Relaxed structures: Fm-3m ScB12(100) on Fd-3m LiGa(111)

3 cells of ScB12(100) on 5 of LiGa(111), with [001] along [1-21]; the film is strained by +1.6% and −2.2% in the plane and +0.0% along its normal. The learned potential PET-MAD placed the film on the substrate, for up to three pairs of terminations. DFT then relaxed up to 6 Å on each side of the interface, with the rest of the substrate held and the rest of the film rigid, and the same atoms of each slab alone.

The interface (108 B, 40 Ga, 40 Li and 9 Sc atoms), relaxed in r2SCAN+rVV10:
197
Lattice="0 7.5188 0 -10.8525 -3.7594 0 0 0 38.4" pbc="T T F"
Li -8.685 0.001 6.937
Li -4.344 0.001 6.937
Li -0.003 0.001 6.937
Li -6.514 3.76 6.937
Li -2.174 3.76 6.937
Ga -8.683 -2.509 7.98
Ga -6.513 1.251 7.98
Ga -2.172 1.25 7.98
Ga -4.342 5.01 7.98
Ga -0.001 5.01 7.98
Ga -6.511 -1.256 8.693
Ga -8.682 2.504 8.693
Ga -4.341 2.504 8.693
Ga 0 2.504 8.693
Ga -2.17 6.263 8.693
Li -8.685 -0.002 9.671
Li -4.344 -0.002 9.671
Li -6.514 3.758 9.671
Li -2.173 3.758 9.671
Li -0.003 7.517 9.671
Li -8.687 -2.509 10.624
Li -6.516 1.25 10.624
Li -2.175 1.25 10.624
Li -4.346 5.01 10.624
Li -0.005 5.01 10.624
Ga -6.512 -1.256 11.503
Ga -8.683 2.504 11.503
Ga -4.342 2.504 11.503
Ga -0.001 2.504 11.503
Ga -2.171 6.263 11.503
Ga -8.682 0 12.389
Ga -4.341 0 12.389
Ga 0 0 12.389
Ga -6.511 3.759 12.389
Ga -2.171 3.759 12.389
Li -8.682 -2.506 13.275
Li -6.511 1.253 13.275
Li -2.171 1.253 13.275
Li -4.341 5.013 13.275
Li 0 5.013 13.275
Li -6.511 -1.253 14.162
Li -8.682 2.506 14.162
Li -4.341 2.506 14.162
Li 0 2.506 14.162
Li -2.171 6.266 14.162
Ga -8.682 0 15.048
Ga -4.341 0 15.048
Ga 0 0 15.048
Ga -6.511 3.759 15.048
Ga -2.171 3.759 15.048
Ga -8.678 -2.568 15.887
Ga -6.505 1.285 15.944
Ga -4.333 4.954 15.888
Ga -10.819 1.26 15.964
Ga -2.189 1.261 15.958
Li -10.781 -1.317 16.788
Li -6.512 -1.18 16.766
Li -2.22 6.202 16.79
Li -8.755 2.385 17.29
Li -4.253 2.392 17.283
Li -6.506 3.779 17.449
Li -0.228 -0.067 17.874
Li -1.919 3.696 17.868
Li -4.201 -0.109 18.045
Li -8.812 -0.109 18.059
Ga -8.702 -2.694 18.419
Ga -4.307 4.832 18.424
Ga -6.501 0.993 18.588
Ga -6.517 -1.517 19.296
Ga -2.142 1.235 19.324
Ga -0.016 4.994 19.335
Ga -10.783 -1.327 19.511
Ga -2.238 6.193 19.509
Li -6.513 3.56 19.804
Ga -8.264 1.558 20.373
Ga -4.756 1.586 20.372
Li -10.594 3.695 20.618
Li -2.425 3.695 20.618
Li -8.447 -2.008 20.903
Li -4.587 5.523 20.901
B -6.513 5.149 21.411
B -10.093 1.482 21.471
B -2.933 1.481 21.464
B -10.221 -1.406 21.598
B -6.516 2.255 21.608
B -2.811 6.113 21.596
B -2.018 0.073 21.694
B -0.154 3.837 21.694
B -9.256 -0.034 21.835
B -3.771 -0.036 21.827
B -7.386 3.727 21.798
B -5.637 3.724 21.799
B -6.511 -1.032 22.576
B -6.513 0.903 22.643
B -10.128 2.77 22.61
B -2.897 2.77 22.607
B -2.916 4.778 22.65
B -10.11 -2.738 22.651
B -0.689 0.015 22.804
B -1.486 3.771 22.802
B -7.943 -0.064 22.94
B -5.082 -0.066 22.931
B -8.705 3.746 22.857
B -4.322 3.744 22.866
B -8.819 -2.531 24.044
B -7.767 1.273 24.029
B -5.253 1.261 24.031
B -0.549 1.266 24.006
B -8.997 2.446 24.04
B -4.021 2.439 24.043
B -1.741 2.47 24.025
B -4.206 4.998 24.039
B -1.627 5.019 24.008
B -0.433 6.231 24.026
B -7.563 -1.387 24.057
B -5.463 -1.386 24.056
Sc -10.147 -0.01 24.17
Sc -2.872 -0.008 24.167
Sc -6.513 3.663 24.179
B -10.122 -2.436 25.195
B -7.755 -0.007 25.25
B -6.513 1.298 25.229
B -2.908 5.081 25.196
B -5.274 -0.011 25.262
B -0.481 0.01 25.301
B -8.931 3.748 25.314
B -4.099 3.75 25.301
B -1.693 3.765 25.306
B -6.512 -1.234 25.421
B -10.14 2.479 25.359
B -2.884 2.482 25.362
B -10.132 -1.24 26.378
B -6.514 2.519 26.378
B -2.897 6.279 26.378
B -8.921 0.008 26.489
B -4.109 0.006 26.501
B -1.687 0.008 26.489
B -7.727 3.765 26.501
B -5.304 3.767 26.489
B -0.492 3.765 26.501
B -10.129 1.339 26.626
B -2.893 1.34 26.626
B -6.511 5.099 26.626
B -7.874 -2.537 27.734
B -9.043 -1.308 27.745
B -3.976 -1.317 27.749
Sc -6.512 -0.001 27.734
B -8.764 1.215 27.733
B -4.256 1.223 27.734
B -1.529 1.214 27.733
B -7.593 2.442 27.749
B -0.358 2.442 27.749
B -5.426 2.452 27.745
Sc -10.129 3.758 27.734
Sc -2.894 3.758 27.734
B -5.147 4.974 27.733
B -0.639 4.982 27.734
B -1.808 6.211 27.745
B -10.128 1.365 28.799
B -2.893 1.365 28.799
B -6.511 5.124 28.799
B -8.903 0.036 29.007
B -4.123 0.035 29.003
B -1.668 0.036 29.007
B -7.74 3.794 29.003
B -5.286 3.795 29.007
B -0.505 3.794 29.003
B -10.129 -1.214 29.115
B -6.511 2.545 29.115
B -2.894 6.305 29.115
B -6.511 -1.201 30.011
B -10.129 2.558 30.011
B -2.894 2.558 30.011
B -7.759 0.014 30.308
B -5.262 0.014 30.306
B -0.524 0.014 30.308
B -8.88 3.773 30.306
B -4.142 3.774 30.308
B -1.645 3.773 30.306
B -10.13 -2.311 30.436
B -6.512 1.449 30.436
B -2.895 5.208 30.436
Sc -10.129 0.073 31.153
Sc -2.894 0.073 31.153
Sc -6.512 3.833 31.153
B -8.646 -2.346 31.259
B -7.994 1.415 31.262
B -5.029 1.413 31.259
B -0.759 1.415 31.262
B -4.376 5.174 31.262
B -1.411 5.173 31.259
B -7.377 -1.32 31.509
B -5.645 -1.322 31.509
B -9.263 2.438 31.509
B -3.76 2.44 31.509
B -2.028 2.438 31.509
B -0.142 6.199 31.509

The strained slab of Fm-3m ScB12(100) alone (108 B and 9 Sc atoms), relaxed in r2SCAN+rVV10:
117
Lattice="0 7.5188 0 -10.8525 -3.7594 0 0 0 23.04" pbc="T T F"
B -3.795 -0.025 6.505
B -7.413 3.735 6.505
B -0.178 3.735 6.505
B -10.305 -1.431 6.721
B -10.275 1.38 6.654
B -3.04 1.38 6.654
B -6.687 2.328 6.721
B -6.658 5.14 6.654
B -3.07 6.088 6.721
B -9.414 -0.029 6.826
B -2.179 -0.029 6.826
B -5.796 3.73 6.826
B -6.583 -0.968 7.446
B -10.2 2.791 7.446
B -2.965 2.791 7.446
B -10.218 -2.844 7.498
B -6.6 0.916 7.498
B -2.983 4.675 7.498
B -5.16 -0.036 7.566
B -8.778 3.724 7.566
B -1.543 3.724 7.566
B -8.023 -0.05 7.791
B -0.788 -0.05 7.791
B -4.406 3.709 7.791
B -8.845 -2.627 8.861
B -7.637 -1.399 8.91
B -5.379 -1.252 8.882
B -5.228 1.132 8.861
B -7.797 1.285 8.887
B -0.562 1.285 8.887
B -4.02 2.36 8.91
B -8.997 2.507 8.882
B -1.762 2.507 8.882
B -1.61 4.891 8.861
B -4.18 5.045 8.887
B -0.402 6.12 8.91
Sc -10.174 -0.021 9.145
Sc -2.939 -0.021 9.145
Sc -6.557 3.739 9.145
B -10.139 -2.462 10.057
B -7.759 -0.026 10.123
B -0.524 -0.026 10.123
B -6.522 1.297 10.057
B -4.142 3.733 10.123
B -2.904 5.056 10.057
B -6.522 -1.303 10.236
B -5.345 -0.025 10.22
B -10.14 2.456 10.236
B -2.905 2.456 10.236
B -8.963 3.734 10.22
B -1.728 3.734 10.22
B -10.133 -1.271 11.252
B -6.516 2.488 11.252
B -2.898 6.248 11.252
B -8.923 -0.023 11.363
B -4.111 -0.025 11.375
B -1.688 -0.023 11.363
B -7.728 3.734 11.375
B -5.305 3.737 11.363
B -0.493 3.734 11.375
B -10.13 1.309 11.5
B -2.895 1.309 11.5
B -6.512 5.068 11.5
B -7.875 -2.568 12.608
B -9.044 -1.339 12.62
B -3.977 -1.348 12.623
Sc -6.513 -0.032 12.608
B -8.766 1.184 12.607
B -4.257 1.192 12.608
B -1.531 1.184 12.607
B -7.595 2.411 12.623
B -5.427 2.421 12.62
B -0.36 2.411 12.623
Sc -10.13 3.727 12.608
Sc -2.896 3.727 12.608
B -5.148 4.943 12.607
B -0.64 4.951 12.608
B -1.81 6.18 12.62
B -10.129 1.334 13.673
B -2.894 1.334 13.673
B -6.512 5.093 13.673
B -8.904 0.005 13.882
B -4.124 0.004 13.877
B -1.669 0.005 13.882
B -7.741 3.763 13.877
B -5.287 3.765 13.882
B -0.506 3.763 13.877
B -10.13 -1.245 13.989
B -6.512 2.514 13.989
B -2.895 6.274 13.989
B -6.513 -1.232 14.885
B -10.13 2.527 14.885
B -2.895 2.527 14.885
B -7.76 -0.017 15.183
B -5.264 -0.017 15.18
B -0.525 -0.017 15.183
B -8.881 3.742 15.18
B -4.143 3.743 15.183
B -1.646 3.742 15.18
B -10.131 -2.342 15.31
B -6.513 1.418 15.31
B -2.896 5.177 15.31
Sc -10.13 0.043 16.027
Sc -2.896 0.043 16.027
Sc -6.513 3.802 16.027
B -8.647 -2.377 16.133
B -7.995 1.384 16.136
B -5.03 1.382 16.133
B -0.76 1.384 16.136
B -4.378 5.143 16.136
B -1.412 5.142 16.133
B -7.378 -1.351 16.384
B -5.647 -1.353 16.383
B -9.264 2.407 16.383
B -3.761 2.409 16.384
B -2.029 2.407 16.383
B -0.143 6.168 16.384

The interface (108 B, 40 Ga, 40 Li and 9 Sc atoms), relaxed in r2SCAN+rVV10:
197
Lattice="0 7.5188 0 -10.8525 -3.7594 0 0 0 38.4" pbc="T T F"
Li -8.685 0.001 6.826
Li -4.344 0.001 6.826
Li -0.003 0.001 6.826
Li -6.514 3.76 6.826
Li -2.174 3.76 6.826
Ga -8.683 -2.509 7.868
Ga -6.513 1.251 7.868
Ga -2.172 1.25 7.868
Ga -4.342 5.01 7.868
Ga -0.001 5.01 7.868
Ga -6.511 -1.256 8.582
Ga -8.682 2.504 8.582
Ga -4.341 2.504 8.582
Ga 0 2.504 8.582
Ga -2.17 6.263 8.582
Li -8.685 -0.002 9.56
Li -4.344 -0.002 9.56
Li -6.514 3.758 9.56
Li -2.173 3.758 9.56
Li -0.003 7.517 9.56
Li -8.687 -2.509 10.513
Li -6.516 1.25 10.513
Li -2.175 1.25 10.513
Li -4.346 5.01 10.513
Li -0.005 5.01 10.513
Ga -6.512 -1.256 11.391
Ga -8.683 2.504 11.391
Ga -4.342 2.504 11.391
Ga -0.001 2.504 11.391
Ga -2.171 6.263 11.391
Ga -8.682 0 12.278
Ga -4.341 0 12.278
Ga 0 0 12.278
Ga -6.511 3.759 12.278
Ga -2.171 3.759 12.278
Li -8.682 -2.506 13.164
Li -6.511 1.253 13.164
Li -2.171 1.253 13.164
Li -4.341 5.013 13.164
Li 0 5.013 13.164
Li -6.511 -1.253 14.05
Li -8.682 2.506 14.05
Li -4.341 2.506 14.05
Li 0 2.506 14.05
Li -2.171 6.266 14.05
Ga -8.682 0 14.936
Ga -4.341 0 14.936
Ga 0 0 14.936
Ga -6.511 3.759 14.936
Ga -2.171 3.759 14.936
Ga -8.642 -2.501 15.837
Ga -10.845 1.259 15.805
Ga -2.203 1.258 15.839
Ga -6.516 1.272 15.865
Ga -4.328 5.032 15.867
Li -10.848 -1.269 16.614
Li -6.505 -1.23 16.847
Li -8.68 2.519 16.765
Li -4.344 2.525 16.85
Li -2.158 6.272 16.764
Li -2.165 3.742 17.547
Li -8.693 -0.016 17.555
Li -4.381 0.025 17.572
Li -6.468 3.792 17.571
Li -0.004 7.516 17.617
Ga -0.01 4.925 18.447
Ga -8.66 -2.518 18.564
Ga -2.209 1.244 18.569
Ga -6.554 1.305 18.673
Ga -4.315 5.065 18.675
Ga -0.003 2.358 19.2
Ga -8.848 2.483 19.462
Ga -2.028 6.247 19.463
Ga -6.469 -1.149 19.599
Ga -4.407 2.623 19.605
Li -8.893 -0.065 20.03
Li -4.245 0.081 20.015
Li -1.964 3.692 20.018
Li -6.638 3.828 20.012
Li -0.018 7.489 20.226
B -5.912 -0.682 21.801
B -9.381 3.007 21.807
B -5.01 3.081 21.804
B -1.542 6.771 21.785
B -2.861 0.354 22.022
B -9.991 0.583 21.962
B -8.064 4.12 22.022
B -0.932 4.336 21.967
B -4.576 0.413 22.07
Sc -7.236 1.758 22.1
Sc -0.03 2.002 22.145
B -6.344 4.178 22.066
Sc -3.677 5.495 22.084
B -8.746 -0.511 22.248
B -2.178 3.238 22.241
B -0.038 7.052 22.723
B -7.239 -0.545 22.953
B -3.683 3.211 22.956
B -8.544 -1.957 23.058
B -5.988 -1.892 23.091
B -2.374 1.799 23.064
B -9.649 1.906 23.129
B -4.932 1.867 23.086
B -1.28 5.669 23.113
B -0.034 4.418 23.425
B -3.669 0.716 23.485
B -7.247 4.477 23.485
B -0.035 0.605 24.141
B -7.263 0.614 24.238
B -3.659 4.37 24.239
B -9.667 -1.926 24.366
B -1.257 1.833 24.373
B -8.477 1.869 24.374
B -6.079 1.874 24.359
B -4.838 5.637 24.363
B -2.452 5.63 24.362
B -0.034 3.205 24.607
B -3.64 -0.492 24.673
B -7.278 3.264 24.669
B -9.88 -3.29 25.595
B -9.505 -0.743 25.631
B -5.032 -0.714 25.648
B -8.331 0.497 25.615
B -6.206 0.514 25.624
B -1.041 0.463 25.595
B -5.888 3.034 25.649
B -1.416 3.027 25.631
B -4.715 4.266 25.623
B -2.587 4.266 25.616
Sc -7.255 -1.897 25.712
B -2.257 -0.731 25.65
Sc -3.664 1.862 25.706
B -8.663 3.041 25.652
Sc -0.035 5.579 25.691
B -3.653 -0.623 26.752
B -7.27 3.137 26.752
B -0.035 3.137 26.752
B -9.669 -1.946 26.877
B -8.497 1.813 26.867
B -6.052 1.814 26.877
B -1.262 1.812 26.867
B -4.88 5.572 26.867
B -2.434 5.573 26.877
B -7.273 0.576 26.998
B -0.038 0.576 26.998
B -3.655 4.335 26.998
B -3.653 0.521 28.017
B -7.271 4.281 28.017
B -0.036 4.281 28.017
B -8.467 -1.949 28.094
B -6.079 -1.949 28.082
B -7.27 -0.637 28.146
B -9.697 1.81 28.082
B -4.85 1.81 28.094
B -2.462 1.81 28.082
B -3.653 3.122 28.146
B -1.232 5.57 28.094
B -0.035 6.882 28.146
Sc -7.276 1.804 29.127
Sc -0.041 1.804 29.127
Sc -3.659 5.563 29.127
B -9.745 0.492 29.346
B -4.792 0.482 29.346
B -2.51 0.492 29.346
B -8.409 4.242 29.346
B -1.174 4.242 29.346
B -6.128 4.251 29.346
B -8.506 -0.679 29.362
B -6.03 -0.687 29.361
B -9.648 3.072 29.361
B -4.889 3.08 29.362
B -2.413 3.072 29.361
B -1.272 6.84 29.362
B -8.702 -1.971 30.521
B -5.845 -1.969 30.531
B -9.463 1.791 30.531
B -5.084 1.789 30.521
B -2.228 1.791 30.531
B -1.467 5.548 30.521
B -7.272 -1.024 30.766
B -3.655 0.862 30.782
B -3.654 2.736 30.766
B -7.272 4.622 30.782
B -0.037 4.622 30.782
B -0.037 6.495 30.766
B -10.082 -1.969 31.512
B -8.084 1.788 31.521
B -6.465 1.79 31.512
B -0.849 1.788 31.521
B -4.466 5.547 31.521
B -2.847 5.55 31.512
B -3.657 -0.54 31.593
B -7.275 0.367 31.59
B -0.04 0.367 31.59
B -7.274 3.219 31.593
B -0.039 3.219 31.593
B -3.658 4.127 31.59

The strained slab of Fm-3m ScB12(100) alone (108 B and 9 Sc atoms), relaxed in r2SCAN+rVV10:
117
Lattice="0 7.5188 0 -10.8525 -3.7594 0 0 0 23.04" pbc="T T F"
B -10.027 0.526 6.677
B -4.539 0.518 6.681
B -2.792 0.526 6.677
B -8.157 4.278 6.681
B -6.409 4.286 6.677
B -0.922 4.278 6.681
B -8.751 -0.513 6.909
B -5.815 -0.529 6.912
B -1.516 -0.513 6.91
B -9.432 3.23 6.912
B -5.134 3.246 6.91
B -2.197 3.23 6.912
Sc -7.282 1.909 6.972
Sc -0.047 1.909 6.972
Sc -3.665 5.668 6.972
B -7.285 -0.455 7.716
B -3.667 3.304 7.716
B -0.05 7.064 7.716
B -8.533 -1.896 7.852
B -6.039 -1.897 7.877
B -9.657 1.862 7.876
B -4.915 1.863 7.852
B -2.422 1.862 7.877
B -1.298 5.623 7.852
B -3.665 0.656 8.169
B -7.282 4.415 8.169
B -0.047 4.415 8.169
B -7.284 0.644 9.04
B -0.049 0.644 9.04
B -3.666 4.403 9.04
B -9.665 -1.892 9.153
B -8.523 1.866 9.17
B -6.048 1.867 9.153
B -1.288 1.866 9.171
B -4.906 5.625 9.17
B -2.43 5.627 9.153
B -3.665 -0.546 9.37
B -7.282 3.213 9.37
B -0.047 3.213 9.37
B -9.827 -3.234 10.411
B -9.524 -0.718 10.425
B -5.034 -0.701 10.428
B -2.289 -0.718 10.425
B -8.35 0.514 10.411
B -6.21 0.525 10.411
B -1.115 0.514 10.411
B -5.907 3.041 10.425
B -8.651 3.059 10.428
B -1.416 3.059 10.428
B -4.732 4.273 10.411
B -2.592 4.285 10.411
Sc -7.277 -1.908 10.516
Sc -3.66 1.851 10.516
Sc -0.042 5.611 10.515
B -3.662 -0.601 11.55
B -7.279 3.159 11.55
B -0.044 3.159 11.55
B -9.678 -1.924 11.674
B -8.506 1.834 11.664
B -6.061 1.836 11.674
B -1.271 1.834 11.664
B -4.889 5.594 11.664
B -2.443 5.595 11.674
B -7.282 0.598 11.795
B -0.047 0.598 11.795
B -3.665 4.357 11.795
B -3.662 0.543 12.814
B -7.28 4.302 12.814
B -0.045 4.302 12.814
B -8.476 -1.927 12.891
B -6.088 -1.927 12.879
B -7.28 -0.615 12.944
B -9.706 1.832 12.879
B -4.859 1.832 12.891
B -2.471 1.832 12.879
B -3.662 3.144 12.944
B -1.241 5.592 12.891
B -0.045 6.904 12.944
Sc -7.285 1.826 13.925
Sc -0.05 1.826 13.925
Sc -3.668 5.585 13.925
B -9.754 0.514 14.143
B -4.801 0.504 14.143
B -2.519 0.514 14.143
B -8.418 4.264 14.143
B -6.137 4.273 14.143
B -1.183 4.264 14.143
B -8.516 -0.657 14.159
B -6.039 -0.665 14.158
B -9.657 3.094 14.158
B -4.898 3.102 14.159
B -2.422 3.094 14.158
B -1.281 6.862 14.159
B -8.711 -1.949 15.318
B -5.855 -1.947 15.328
B -9.472 1.812 15.328
B -5.094 1.811 15.318
B -2.237 1.812 15.328
B -1.476 5.57 15.318
B -7.281 -1.002 15.563
B -3.664 0.884 15.58
B -3.664 2.758 15.563
B -7.282 4.644 15.58
B -0.047 4.644 15.58
B -0.046 6.517 15.563
B -10.092 -1.948 16.309
B -8.093 1.81 16.319
B -6.474 1.812 16.309
B -0.858 1.81 16.319
B -4.476 5.569 16.319
B -2.857 5.571 16.309
B -3.666 -0.518 16.39
B -7.285 0.389 16.387
B -0.05 0.389 16.387
B -7.284 3.241 16.39
B -0.049 3.241 16.39
B -3.667 4.148 16.387
